Relaxed point defects in Sr12O16CsTl6Na (P3m1)

Each is one defect in a periodic cell, named by the atoms that it adds and removes. Nearby atoms may have rearranged, and its site needn't be the most stable one. Unless it was free, the lattice is the bulk crystal's, which may come from another functional.

O in place of one Tl atom (Cs3Na3O49Sr36Tl17, charge -1), relaxed in r2SCAN+rVV10:
108
Lattice="10.8481 6.2632 0 0 12.5263 0 0 0 15.5717" pbc="T T T"
Sr 1.857 3.126 0.012
Sr 3.65 6.258 0.011
Sr 7.275 6.281 0.003
Sr 1.834 9.381 0.002
Sr 0.024 12.525 0.038
O 5.458 11.511 1.448
O 9.057 11.492 1.447
O 0.03 2.067 1.49
O 1.859 5.225 1.481
O 5.448 5.227 1.468
O 0.039 8.338 1.484
O 3.644 8.333 1.463
O 7.268 8.354 1.487
O 1.826 11.486 1.467
O 3.65 14.608 1.506
O 7.262 14.593 1.46
O 9.083 17.753 1.476
Sr 3.641 10.435 2.913
Sr 7.267 16.702 2.925
Sr 0.028 4.163 2.952
Sr 3.653 4.151 3.021
Sr 1.821 7.296 3.012
Sr 5.477 7.323 3
Sr 9.065 7.337 3.043
Sr 0.025 10.403 2.998
Sr 7.236 10.444 2.974
Sr 1.849 13.579 3.046
Sr 5.436 13.587 3.005
Sr 9.082 13.562 2.989
O 9.046 9.507 4.316
O 1.795 3.171 4.428
O 0.025 6.178 4.369
O 7.27 6.182 4.381
O 3.664 6.262 4.404
O 1.908 9.416 4.37
O 5.372 9.44 4.372
O 3.645 12.434 4.387
O 0.048 12.457 4.411
O 7.249 12.539 4.399
O 5.533 15.702 4.391
O 8.996 15.677 4.375
Tl 3.64 8.384 5.844
Tl 1.877 11.42 5.849
Tl 9.102 11.418 5.817
Tl 5.408 11.451 5.835
Tl 7.256 14.659 5.844
Tl 1.793 5.161 5.874
Tl 5.501 5.185 5.852
Tl 9.047 17.702 5.851
Tl 0.037 2.091 5.996
Cs 0.02 8.305 6.498
Cs 7.251 8.356 6.484
Cs 3.631 14.574 6.645
O 1.057 1.985 8.378
Tl 9.12 7.335 9.625
Na 0.23 3.84 9.714
Tl 3.81 4.146 9.744
Tl 1.842 7.248 9.698
Tl 5.476 7.317 9.712
Tl 0.038 10.42 9.699
Tl 7.306 10.502 9.684
Tl 9.04 13.489 9.684
Na 3.601 10.387 9.942
Na 7.237 4.201 9.988
Tl 1.927 13.581 9.95
O 3.388 12.501 11.033
O 0.089 6.258 11.122
O 9.122 9.346 11.106
O 5.438 9.418 11.13
O 9.089 15.685 11.117
O 1.901 3.066 11.226
O 5.446 3.295 11.226
O 3.655 6.288 11.187
O 7.243 6.286 11.171
O 1.82 9.389 11.152
O 7.414 12.431 11.184
O 0.072 12.545 11.153
Sr 7.277 8.374 12.543
Sr 5.476 11.526 12.48
Sr 7.246 14.599 12.469
Sr 0.038 2.09 12.625
Sr 1.859 5.196 12.569
Sr 9.049 5.227 12.574
Sr 5.467 5.269 12.634
Sr 0.019 8.329 12.552
Sr 3.643 8.363 12.588
Sr 9.15 11.439 12.553
Sr 3.718 14.631 12.578
Sr 1.799 11.44 12.655
O 3.658 10.46 14.047
O 7.253 10.45 14.028
O 5.466 13.558 14.026
O 9.085 13.564 14.045
O 0.061 4.157 14.097
O 3.651 4.16 14.091
O 1.841 7.305 14.069
O 9.074 7.312 14.071
O 5.461 7.351 14.093
O 0.013 10.429 14.076
O 1.849 13.559 14.083
O 7.278 16.701 14.078
Sr 5.46 9.412 15.544
Sr 7.272 12.532 15.527
Sr 9.069 15.642 15.538
Sr 0.035 6.256 15.564
Sr 9.066 9.398 15.57
Sr 3.653 12.531 15.558
Sr 5.465 15.655 15.565

O in place of one Tl atom (Cs3Na3O49Sr36Tl17, charge -3), loosely relaxed in r2SCAN+rVV10:
108
Lattice="10.8481 6.2632 0 0 12.5263 0 0 0 15.5717" pbc="T T T"
Sr 9.037 9.399 0.022
Sr 0.006 12.527 0.012
O 3.597 2.096 1.42
O 1.84 5.227 1.388
O 5.442 5.239 1.402
O 3.653 8.35 1.395
O 1.796 11.483 1.431
O 5.427 11.505 1.418
O 7.23 14.593 1.415
O 10.841 14.587 1.433
O 9.068 17.733 1.431
O 0.006 2.066 1.474
O 7.255 8.363 1.485
O 9.018 11.495 1.473
Sr 3.643 4.191 2.925
Sr 1.844 7.315 2.913
Sr 3.622 10.47 2.893
Sr 5.352 13.614 2.939
Sr 7.259 16.681 2.893
Sr 5.485 7.345 2.963
Sr 0 10.351 2.956
Sr 10.831 10.432 3.034
Sr 1.769 1.102 3.092
Sr 9.078 7.329 3.101
Sr 7.271 10.465 3.102
Sr 9.067 13.495 3.087
O 5.483 3.191 4.324
O 1.878 3.292 4.272
O 0.191 6.246 4.266
O 7.236 6.161 4.334
O 3.694 6.308 4.311
O 1.896 9.411 4.322
O 5.339 9.451 4.348
O 3.58 12.467 4.341
O 7.058 12.639 4.344
O 9.046 9.398 4.41
O 0.007 12.33 4.353
O 8.965 15.648 4.356
Tl 1.854 5.263 5.705
Tl 5.473 5.156 5.789
Tl 3.59 8.426 5.799
Tl 1.766 11.421 5.804
Tl 5.388 11.543 5.816
Tl 7.153 14.596 5.815
Tl 9.063 17.681 5.815
Cs 3.411 2.122 6.421
Cs 7.128 8.315 6.419
Cs 10.778 14.389 6.411
Tl 10.298 9.619 6.527
O 9.386 11.135 8.238
Tl 7.436 10.423 9.326
Tl 9.114 13.265 9.336
Tl 5.482 13.521 9.63
Tl 3.626 4.176 9.665
Tl 1.79 7.269 9.668
Tl 9.045 7.337 9.679
Tl 5.402 7.403 9.704
Tl 1.793 13.545 9.679
Tl 10.742 16.643 9.687
Na 10.826 10.431 9.833
Na 3.616 10.369 9.957
Na 7.291 16.721 9.956
O 1.838 3.102 11.115
O 0.041 6.239 11.114
O 7.236 6.294 11.116
O 9.065 9.336 11.131
O 1.769 9.369 11.119
O 3.615 12.495 11.089
O 7.244 12.503 11.073
O 5.443 15.659 11.092
O 0.015 0.034 11.154
O 3.592 6.215 11.16
O 5.274 9.264 11.234
O 9.072 15.83 11.217
Sr 5.45 5.222 12.544
Sr 7.212 8.37 12.517
Sr 5.439 11.436 12.489
Sr 1.808 11.466 12.549
Sr 9.042 11.464 12.5
Sr 3.642 14.583 12.52
Sr 7.279 14.608 12.477
Sr 10.81 14.596 12.507
Sr 0.008 2.1 12.573
Sr 1.788 5.189 12.562
Sr 9.045 5.274 12.603
Sr 3.56 8.31 12.597
O 3.631 4.155 14.017
O 3.609 10.434 14.047
O 7.241 10.437 14.023
O 1.819 13.564 14.033
O 5.438 13.562 14.006
O 9.031 13.558 14.015
O 7.232 16.697 14.044
O 1.771 7.283 14.06
O 5.438 7.292 14.053
O 9.047 7.348 14.079
O 0.016 10.437 14.052
O 10.837 10.428 14.05
Sr 3.63 6.256 15.522
Sr 1.8 9.388 15.53
Sr 5.45 9.407 15.548
Sr 3.61 12.531 15.529
Sr 7.234 12.516 15.542
Sr 9.045 15.641 15.539
Sr 5.433 15.651 15.509
Sr 1.806 3.127 15.567
Sr 7.259 6.276 15.56
Sr 10.839 12.511 15.556

O in place of one Tl atom (Cs3Na3O49Sr36Tl17, charge -2, atomic moments summing to 0.8 μB), relaxed in r2SCAN+rVV10:
108
Lattice="10.8481 6.2632 0 0 12.5263 0 0 0 15.5717" pbc="T T T"
Sr 0.017 12.513 0.012
O 1.835 5.208 1.433
O 5.457 5.217 1.413
O 3.634 8.311 1.438
O 1.807 11.465 1.441
O 5.425 11.482 1.416
O 9.029 11.475 1.448
O 7.245 14.576 1.438
O 9.075 17.726 1.443
O 0.014 2.046 1.484
O 0.007 8.291 1.453
O 7.26 8.346 1.482
O 3.618 14.598 1.456
Sr 3.611 10.424 2.905
Sr 7.269 16.683 2.906
Sr 0.025 4.119 2.976
Sr 3.68 4.174 2.957
Sr 1.828 7.267 2.989
Sr 5.486 7.31 2.979
Sr 0.016 10.345 2.957
Sr 7.207 10.444 2.975
Sr 9.055 13.523 3
Sr 5.387 13.577 2.969
Sr 1.793 1.064 3.1
Sr 9.09 7.321 3.096
O 1.899 3.254 4.285
O 7.265 6.161 4.35
O 1.899 9.373 4.342
O 9 9.504 4.341
O 0.048 6.161 4.371
O 3.691 6.274 4.366
O 5.36 9.417 4.357
O 0.015 12.319 4.36
O 3.616 12.423 4.354
O 7.16 12.558 4.373
O 8.984 15.631 4.354
O 5.524 15.679 4.351
Tl 1.796 5.068 5.812
Tl 5.5 5.167 5.819
Tl 3.661 8.359 5.826
Tl 9.155 11.333 5.827
Tl 1.8 11.397 5.812
Tl 5.389 11.436 5.826
Tl 7.227 14.618 5.829
Tl 9.086 17.651 5.817
Cs 3.503 2.042 6.435
Cs 0.041 8.249 6.464
Cs 7.399 8.305 6.454
O 9.369 11.203 8.126
Tl 7.368 10.441 9.445
Tl 9.091 13.371 9.429
Tl 5.459 13.535 9.642
Tl 3.632 4.158 9.663
Tl 1.802 7.269 9.675
Tl 9.055 7.304 9.694
Tl 5.418 7.365 9.692
Na 10.789 10.453 9.735
Tl 1.805 13.539 9.683
Tl 10.777 16.654 9.695
Na 3.614 10.374 9.96
Na 7.292 16.712 9.953
O 1.839 3.093 11.105
O 0.029 6.233 11.095
O 7.249 6.276 11.129
O 1.786 9.365 11.126
O 9.059 9.351 11.101
O 3.617 12.495 11.099
O 7.249 12.495 11.077
O 5.452 15.639 11.095
O 3.606 6.21 11.155
O 5.311 9.275 11.205
O 0.025 12.535 11.167
O 9.076 15.792 11.204
Sr 7.223 8.359 12.524
Sr 5.439 11.425 12.502
Sr 9.051 11.451 12.5
Sr 3.642 14.586 12.534
Sr 7.281 14.604 12.497
Sr 10.825 14.592 12.511
Sr 0.014 2.089 12.561
Sr 1.799 5.176 12.55
Sr 5.444 5.202 12.553
Sr 9.059 5.246 12.608
Sr 3.58 8.302 12.589
Sr 1.811 11.453 12.571
O 0.002 4.15 14.041
O 3.632 4.143 14.039
O 7.24 10.427 14.03
O 5.444 13.541 14.006
O 9.043 13.541 14.015
O 1.823 13.559 14.041
O 1.785 7.269 14.058
O 5.44 7.275 14.056
O 9.053 7.328 14.069
O 0.02 10.413 14.07
O 3.622 10.418 14.054
O 7.238 16.687 14.053
Sr 0.002 6.225 15.545
Sr 3.629 6.238 15.548
Sr 1.811 9.364 15.545
Sr 5.437 9.37 15.536
Sr 3.615 12.517 15.543
Sr 7.239 12.513 15.529
Sr 5.443 15.624 15.523
Sr 9.049 15.624 15.532
Sr 1.821 3.107 15.563
Sr 7.265 6.268 15.566
Sr 9.049 9.38 15.563

Cs in place of one O atom (Cs4Na3O47Sr36Tl18, charge +1), relaxed in r2SCAN+rVV10:
108
Lattice="10.8481 6.2632 0 0 12.5263 0 0 0 15.5717" pbc="T T T"
O 5.42 5.272 1.425
O 9.068 5.271 1.427
O 0.019 8.383 1.442
O 3.637 8.38 1.424
O 7.257 8.395 1.449
O 1.812 11.543 1.426
O 5.434 11.543 1.416
O 9.061 11.534 1.435
O 7.236 14.644 1.418
O 0.044 2.129 1.483
O 3.601 2.152 1.498
O 1.85 5.25 1.465
Sr 7.237 4.213 2.843
Sr 3.716 4.274 2.891
Sr 0.003 10.438 2.929
Sr 3.652 10.46 2.865
Sr 7.228 10.485 2.949
Sr 10.795 10.532 2.856
Sr 1.809 13.501 2.871
Sr 9.057 13.629 2.944
Sr 1.817 7.36 2.957
Sr 5.474 7.391 2.958
Sr 9.061 7.381 2.984
Sr 5.413 13.628 2.953
O 5.483 3.224 4.333
O 0.008 6.245 4.318
O 7.248 6.215 4.314
O 1.903 9.476 4.326
O 5.377 9.499 4.345
O 9.069 9.552 4.292
O 0.034 12.481 4.335
O 3.593 12.51 4.309
O 8.96 15.736 4.301
O 3.677 6.356 4.352
O 7.234 12.596 4.354
Tl 1.866 5.221 5.743
Tl 8.923 5.166 5.659
Tl 1.916 11.441 5.677
Tl 5.46 5.225 5.808
Tl 3.619 8.398 5.839
Tl 5.403 11.466 5.807
Tl 9.057 11.534 5.755
Tl 7.258 14.686 5.798
Cs 0.061 2.304 6.201
Cs 0.008 8.338 6.43
Cs 7.196 8.384 6.441
Cs 3.763 14.6 6.522
Tl 10.766 18.339 8.007
Tl 1.777 7.044 9.456
Tl 3.674 4.184 9.625
Tl 5.399 7.348 9.637
Tl 9.043 13.435 9.638
Tl 7.183 10.476 9.655
Tl 5.469 13.615 9.674
Tl 1.879 1.154 9.778
Tl 8.965 7.463 9.793
Tl 0.139 9.804 9.753
Na 3.589 10.479 9.948
Na 7.3 16.717 9.936
Na 0.002 4.178 9.975
O 0.01 0.158 11.136
O 1.839 3.169 11.123
O 0.005 6.229 11.107
O 3.633 6.267 11.087
O 7.264 6.312 11.101
O 5.421 9.435 11.088
O 9.028 9.44 11.139
O 3.617 12.597 11.107
O 9.098 15.634 11.134
O 5.489 15.677 11.114
O 1.837 9.483 11.238
O 7.243 12.536 11.15
Sr 5.461 5.252 12.536
Sr 9.095 5.251 12.515
Sr 3.62 8.383 12.529
Sr 0.019 2.149 12.595
Sr 3.653 2.144 12.555
Sr 1.835 5.245 12.552
Sr 0.032 8.327 12.596
Sr 7.218 8.393 12.563
Sr 5.419 11.515 12.557
Sr 9.05 11.504 12.58
Sr 1.792 11.556 12.554
Sr 7.271 14.641 12.553
O 3.647 4.216 14.03
O 7.255 4.212 14.025
O 1.833 7.332 14.036
O 5.438 7.341 14.021
O 9.052 7.349 14.035
O 0.011 10.479 14.036
O 3.627 10.488 14.039
O 7.241 10.47 14.04
O 5.44 13.611 14.029
O 9.065 13.596 14.048
O 1.829 1.104 14.056
O 0.017 4.226 14.065
Sr 1.834 3.179 15.535
Sr 5.442 3.162 15.506
Sr 0.03 6.309 15.536
Sr 3.637 6.319 15.519
Sr 7.257 6.309 15.52
Sr 10.843 6.303 15.527
Sr 1.823 9.434 15.516
Sr 5.441 9.432 15.517
Sr 9.043 9.425 15.535
Sr 3.639 12.578 15.509
Sr 7.242 12.565 15.54
Sr 9.064 15.699 15.514

Cs in place of one O atom (Cs4Na3O47Sr36Tl18, charge +3), relaxed in r2SCAN+rVV10:
108
Lattice="10.8481 6.2632 0 0 12.5263 0 0 0 15.5717" pbc="T T T"
O 5.409 5.25 1.431
O 9.068 5.259 1.436
O 0.012 8.36 1.449
O 3.642 8.361 1.429
O 1.808 11.515 1.418
O 5.441 11.531 1.42
O 9.057 11.522 1.446
O 7.25 14.617 1.441
O 0.049 2.128 1.507
O 3.595 2.136 1.502
O 1.841 5.218 1.481
O 7.245 8.383 1.467
Sr 7.242 4.192 2.841
Sr 3.744 4.265 2.829
Sr 3.659 10.454 2.838
Sr 10.755 10.544 2.798
Sr 1.813 13.445 2.814
Sr 1.822 7.359 2.917
Sr 5.418 13.614 2.948
Sr 9.066 13.62 2.943
Sr 10.845 16.689 2.934
Sr 5.466 7.368 2.955
Sr 9.055 7.37 2.978
Sr 7.215 10.464 2.952
O 5.447 3.217 4.338
O 7.238 6.201 4.309
O 3.625 6.285 4.346
O 1.914 9.468 4.309
O 9.085 9.571 4.306
O 0.049 12.493 4.346
O 3.598 12.521 4.304
O 8.961 15.707 4.315
O 0.15 6.163 4.409
O 5.343 9.469 4.377
O 7.256 12.58 4.368
Tl 8.904 5.17 5.642
Tl 1.962 11.448 5.646
Tl 5.494 5.203 5.813
Tl 3.642 8.501 5.809
Tl 5.431 11.485 5.819
Tl 9.032 11.551 5.783
Tl 7.249 14.683 5.804
Tl 1.972 5.556 5.882
Cs 0.142 2.437 6.092
Cs 7.229 8.365 6.446
Cs 3.804 14.578 6.544
Cs 10.815 14.723 6.47
Tl 10.846 18.458 7.859
Tl 1.807 7.235 9.65
Tl 5.401 7.353 9.638
Tl 7.196 10.472 9.648
Tl 9.047 13.513 9.646
Tl 3.67 4.211 9.658
Tl 5.476 13.608 9.672
Tl 1.921 1.14 9.782
Tl 8.945 7.415 9.782
Na 7.268 4.208 9.925
Tl 0.004 10.233 9.907
Na 3.601 10.473 9.922
Na 0.002 4.181 10.007
O 1.833 3.142 11.12
O 5.453 3.163 11.081
O 0.012 6.265 11.096
O 3.617 6.278 11.115
O 7.261 6.308 11.097
O 1.787 9.383 11.122
O 5.416 9.426 11.077
O 9.035 9.405 11.124
O 0.012 12.531 11.124
O 7.241 12.549 11.122
O 3.614 12.571 11.104
O 9.08 15.661 11.14
Sr 5.448 5.249 12.542
Sr 3.626 8.376 12.545
Sr 5.431 11.504 12.544
Sr 0.013 2.101 12.576
Sr 3.649 2.128 12.555
Sr 1.824 5.222 12.562
Sr 9.048 5.249 12.578
Sr 0.01 8.323 12.597
Sr 7.213 8.387 12.555
Sr 1.816 11.51 12.576
Sr 9.042 11.49 12.562
Sr 7.252 14.636 12.556
O 1.822 1.066 14.039
O 0.006 4.193 14.047
O 3.642 4.199 14.034
O 7.239 4.201 14.037
O 1.822 7.319 14.034
O 5.43 7.329 14.022
O 9.045 7.336 14.04
O 0.011 10.461 14.037
O 3.627 10.468 14.027
O 7.243 10.461 14.033
O 5.439 13.598 14.024
O 9.056 13.581 14.035
Sr 1.827 3.153 15.518
Sr 0.017 6.297 15.51
Sr 3.631 6.306 15.504
Sr 7.245 6.301 15.532
Sr 10.836 6.285 15.519
Sr 1.821 9.416 15.511
Sr 5.442 9.418 15.513
Sr 9.031 9.405 15.514
Sr 3.647 12.556 15.494
Sr 7.246 12.553 15.531
Sr 5.448 15.668 15.493
Sr 9.053 15.677 15.519

Cs in place of one O atom (Cs4Na3O47Sr36Tl18, charge -1), relaxed in r2SCAN+rVV10:
108
Lattice="10.8481 6.2632 0 0 12.5263 0 0 0 15.5717" pbc="T T T"
Sr 10.841 6.264 0.044
O 0.051 2.124 1.447
O 3.631 2.108 1.44
O 1.831 5.202 1.414
O 5.43 5.224 1.408
O 9.02 5.218 1.42
O 7.232 8.349 1.397
O 0.003 8.369 1.389
O 3.628 8.367 1.382
O 1.85 11.495 1.409
O 5.42 11.507 1.378
O 9.075 11.487 1.401
O 7.237 14.62 1.408
Sr 3.733 4.222 2.859
Sr 1.784 7.362 2.92
Sr 3.636 10.411 2.917
Sr 7.196 10.425 2.901
Sr 10.8 10.455 2.928
Sr 1.89 13.461 2.919
Sr 9.056 13.61 2.938
Sr 7.254 4.196 2.951
Sr 5.448 7.351 2.997
Sr 5.441 13.579 2.977
Sr 10.818 16.644 3.049
Sr 8.99 7.354 3.069
O 0.037 12.515 3.917
O 3.599 6.291 4.081
O 7.279 12.496 4.195
O 5.459 3.157 4.333
O 0.006 6.249 4.253
O 5.383 9.429 4.339
O 8.999 9.559 4.258
O 7.142 6.173 4.413
O 1.899 9.43 4.369
O 3.713 12.417 4.357
O 8.925 15.676 4.402
Tl 8.981 11.528 5.645
Tl 2.05 5.442 5.659
Tl 5.519 11.386 5.817
Tl 7.237 14.628 5.848
Tl 5.405 5.152 5.878
Tl 0.085 0.778 5.996
Tl 3.546 8.352 5.974
Tl 2.265 11.243 6.026
Tl 8.588 5.082 6.213
Cs 7.264 8.351 6.412
Cs 10.814 14.678 6.443
Cs 3.722 14.534 6.518
Cs 0.204 3.578 7.798
Tl 1.815 7.326 9.637
Tl 5.42 7.297 9.609
Tl 0.013 10.447 9.622
Tl 5.493 13.57 9.638
Tl 3.647 4.179 9.66
Tl 9.022 7.247 9.67
Tl 7.258 10.43 9.663
Tl 1.872 13.488 9.696
Tl 9.068 13.591 9.666
Na 7.262 16.714 9.833
Na 3.619 10.436 9.855
Na 10.831 10.533 10.494
O 1.819 3.138 11.134
O 5.424 3.146 11.084
O 3.641 6.259 11.118
O 7.269 6.276 11.096
O 1.822 9.404 11.094
O 5.458 9.411 11.076
O 0.017 12.521 11.133
O 3.615 12.53 11.103
O 7.248 12.536 11.135
O 9.059 15.657 11.096
O 0.016 6.335 11.18
O 9.033 9.401 11.154
Sr 3.629 2.1 12.537
Sr 5.462 5.23 12.538
Sr 3.638 8.372 12.525
Sr 7.242 8.357 12.542
Sr 5.425 11.489 12.535
Sr 7.244 14.641 12.536
Sr 0.012 2.054 12.605
Sr 1.865 5.256 12.613
Sr 0.017 8.382 12.551
Sr 1.819 11.476 12.564
Sr 9.012 11.52 12.631
Sr 9.053 17.74 12.56
O 0.016 4.185 14.005
O 3.646 4.189 14.023
O 7.242 4.182 14.008
O 1.839 7.327 14.027
O 5.43 7.313 14.003
O 9.056 7.305 14.038
O 3.631 10.448 13.999
O 0.011 10.468 14.036
O 7.239 10.451 14.028
O 1.819 13.571 14.03
O 5.443 13.581 14.004
O 9.041 13.591 14.031
Sr 1.825 3.132 15.545
Sr 0.017 6.28 15.539
Sr 3.641 6.294 15.543
Sr 7.247 6.273 15.549
Sr 1.817 9.419 15.532
Sr 5.43 9.401 15.514
Sr 3.638 12.535 15.513
Sr 5.451 15.66 15.514
Sr 9.049 15.677 15.54
Sr 9.054 9.383 15.552
Sr 7.24 12.542 15.552

Cs in place of one O atom (Cs4Na3O47Sr36Tl18, charge +2, atomic moments summing to 0.3 μB), relaxed in r2SCAN+rVV10:
108
Lattice="10.8481 6.2632 0 0 12.5263 0 0 0 15.5717" pbc="T T T"
O 5.416 5.262 1.425
O 9.067 5.263 1.43
O 0.014 8.376 1.438
O 3.642 8.37 1.418
O 1.81 11.533 1.425
O 5.44 11.536 1.41
O 9.061 11.526 1.433
O 7.241 14.631 1.423
O 0.043 2.124 1.487
O 3.601 2.14 1.491
O 1.844 5.237 1.459
O 7.256 8.39 1.453
Sr 7.234 4.204 2.84
Sr 3.661 10.454 2.842
Sr 10.787 10.533 2.842
Sr 3.718 4.262 2.871
Sr 1.815 7.362 2.931
Sr 0 10.433 2.933
Sr 7.224 10.477 2.945
Sr 1.81 13.492 2.861
Sr 5.418 13.622 2.947
Sr 9.063 13.625 2.941
Sr 5.472 7.38 2.954
Sr 9.059 7.38 2.987
O 5.476 3.218 4.334
O 0.035 6.24 4.334
O 7.24 6.209 4.311
O 3.659 6.338 4.336
O 1.91 9.466 4.303
O 5.367 9.489 4.348
O 9.065 9.568 4.298
O 3.607 12.504 4.299
O 8.957 15.723 4.311
O 0.039 12.48 4.353
O 7.24 12.592 4.353
Tl 8.9 5.166 5.637
Tl 1.969 11.425 5.632
Tl 1.899 5.337 5.731
Tl 5.462 5.213 5.807
Tl 3.625 8.427 5.819
Tl 5.419 11.473 5.806
Tl 9.027 11.57 5.754
Tl 7.242 14.687 5.803
Cs 0.021 2.412 6.21
Cs 7.188 8.38 6.433
Cs 0.006 8.393 6.458
Cs 3.751 14.589 6.507
Tl 0.013 12.117 7.845
Tl 1.829 7.238 9.635
Tl 5.411 7.346 9.646
Tl 3.672 4.209 9.652
Tl 7.209 10.471 9.652
Tl 9.051 13.507 9.651
Tl 5.478 13.606 9.663
Tl 1.921 1.137 9.779
Tl 8.957 7.408 9.775
Na 7.273 4.201 9.939
Tl 0.021 10.181 9.915
Na 3.608 10.464 9.939
Na 0.013 4.2 10
O 1.834 3.146 11.118
O 5.46 3.159 11.088
O 0.014 6.269 11.103
O 3.633 6.274 11.121
O 7.267 6.306 11.102
O 5.426 9.424 11.085
O 9.045 9.41 11.12
O 0.014 12.532 11.122
O 7.246 12.545 11.13
O 3.618 12.571 11.105
O 1.801 9.396 11.158
O 9.08 15.653 11.154
Sr 5.454 5.247 12.55
Sr 0.017 2.111 12.581
Sr 3.653 2.13 12.559
Sr 1.83 5.227 12.564
Sr 9.054 5.248 12.583
Sr 0.016 8.318 12.617
Sr 3.631 8.376 12.555
Sr 7.224 8.389 12.56
Sr 1.824 11.514 12.585
Sr 5.43 11.506 12.552
Sr 9.05 11.491 12.567
Sr 7.257 14.637 12.563
O 1.825 1.074 14.035
O 0.014 4.201 14.042
O 3.643 4.204 14.03
O 7.244 4.205 14.037
O 1.829 7.32 14.036
O 5.438 7.334 14.021
O 9.053 7.338 14.034
O 0.016 10.467 14.038
O 3.63 10.471 14.033
O 7.246 10.465 14.03
O 5.441 13.603 14.022
O 9.056 13.579 14.039
Sr 1.828 3.161 15.528
Sr 5.442 3.152 15.507
Sr 0.023 6.298 15.532
Sr 3.634 6.307 15.521
Sr 7.248 6.309 15.536
Sr 10.844 6.296 15.536
Sr 1.823 9.417 15.523
Sr 5.447 9.424 15.517
Sr 9.044 9.415 15.527
Sr 3.646 12.567 15.509
Sr 7.245 12.558 15.537
Sr 9.056 15.681 15.522

Cs in place of one O atom (Cs4Na3O47Sr36Tl18, charge -2, atomic moments summing to 0.3 μB), loosely relaxed in r2SCAN+rVV10:
108
Lattice="10.8481 6.2632 0 0 12.5263 0 0 0 15.5717" pbc="T T T"
Sr 3.607 6.288 0.024
Sr 10.822 6.258 0.032
O 0.025 2.116 1.418
O 3.613 2.088 1.416
O 1.797 5.183 1.415
O 5.423 5.2 1.413
O 9.011 5.207 1.402
O 7.204 8.347 1.39
O 3.611 8.378 1.4
O 1.826 11.491 1.416
O 5.397 11.497 1.369
O 9.05 11.477 1.367
O 7.204 14.628 1.368
O 10.835 14.64 1.391
Sr 3.729 4.176 2.927
Sr 7.252 4.192 2.947
Sr 3.61 10.407 2.948
Sr 7.177 10.432 2.896
Sr 1.865 13.47 2.935
Sr 9.016 13.619 2.897
Sr 1.72 7.326 3.036
Sr 8.98 7.37 3.046
Sr 10.798 10.466 2.958
Sr 5.416 13.57 2.964
Sr 5.44 7.34 3.068
Sr 10.823 16.666 3.079
O 3.579 6.252 3.935
O 10.842 6.297 3.933
O 7.255 12.509 4.147
O 8.976 9.555 4.236
O 10.678 12.503 4.234
O 7.209 6.156 4.412
O 1.889 9.452 4.409
O 5.376 9.467 4.386
O 3.688 12.438 4.365
O 5.526 15.633 4.36
O 8.942 15.659 4.394
Tl 8.924 11.548 5.618
Tl 5.491 11.456 5.848
Tl 7.274 14.547 5.849
Tl 2.855 5.746 6.039
Tl 0.05 0.817 6.074
Tl 5.727 4.999 6.06
Tl 3.714 8.657 6.119
Tl 2.171 11.279 6.086
Tl 8.771 17.479 6.138
Cs 0.055 8.272 6.41
Cs 7.331 8.334 6.404
Cs 3.759 14.517 6.512
Cs 0.485 3.842 7.497
Tl 5.427 7.3 9.603
Tl 0.012 10.439 9.604
Tl 7.233 10.427 9.65
Tl 5.449 13.561 9.647
Tl 3.658 4.175 9.671
Tl 1.82 7.313 9.653
Tl 9.038 7.294 9.66
Tl 1.832 13.528 9.675
Tl 9.05 13.58 9.654
Na 7.239 4.192 9.828
Na 3.603 10.425 9.831
Na 10.792 10.479 10.33
O 1.792 3.14 11.122
O 5.414 3.148 11.089
O 3.621 6.258 11.122
O 7.247 6.27 11.09
O 1.808 9.383 11.095
O 5.432 9.402 11.078
O 0.008 12.526 11.123
O 3.598 12.529 11.09
O 7.227 12.528 11.129
O 9.039 15.651 11.078
O 9.019 9.391 11.156
O 10.841 12.554 11.158
Sr 3.603 2.096 12.529
Sr 5.434 5.234 12.546
Sr 7.219 8.347 12.536
Sr 3.621 8.359 12.539
Sr 1.8 11.468 12.549
Sr 5.408 11.479 12.53
Sr 7.23 14.629 12.528
Sr 10.843 14.629 12.539
Sr 9.038 17.739 12.541
Sr 0 2.057 12.601
Sr 1.836 5.235 12.6
Sr 9.003 11.506 12.604
O 3.624 4.183 14.018
O 7.225 4.178 13.989
O 1.814 7.318 14.02
O 5.408 7.304 14.011
O 9.034 7.297 14.022
O 3.609 10.443 13.989
O 7.218 10.443 14.013
O 10.839 10.445 14.004
O 1.805 13.56 14.02
O 5.418 13.575 13.986
O 9.027 13.58 14.015
O 10.843 16.719 14.014
Sr 5.427 3.132 15.514
Sr 0.01 6.274 15.55
Sr 5.403 9.39 15.525
Sr 3.617 12.523 15.515
Sr 7.215 12.534 15.535
Sr 9.035 15.677 15.525
Sr 1.803 3.133 15.55
Sr 7.222 6.265 15.553
Sr 1.801 9.402 15.553
Sr 9.036 9.38 15.551
